Relaxed crystal structures

SrPtAl3 (I4mm), relaxed in r2SCAN:
{"group": "I4mm", "cell": {"a": 4.35, "c": 10.977}, "sites": [["Sr", "2a", 0, 0, 0], ["Pt", "2a", 0, 0, 0.3715], ["Al", "2a", 0, 0, 0.6006], ["Al", "4b", 0, 0.5, 0.254]]}

BaZnAl3 (I4mm), relaxed in r2SCAN:
{"group": "I4mm", "cell": {"a": 4.443, "c": 11.502}, "sites": [["Ba", "2a", 0, 0, 0], ["Zn", "2a", 0, 0, 0.3818], ["Al", "2a", 0, 0, 0.6157], ["Al", "4b", 0, 0.5, 0.2535]]}

SrPtIn3 (I4mm), relaxed in r2SCAN:
{"group": "I4mm", "cell": {"a": 4.642, "c": 11.926}, "sites": [["Sr", "2a", 0, 0, 0], ["Pt", "2a", 0, 0, 0.3841], ["In", "2a", 0, 0, 0.6051], ["In", "4b", 0, 0.5, 0.2651]]}
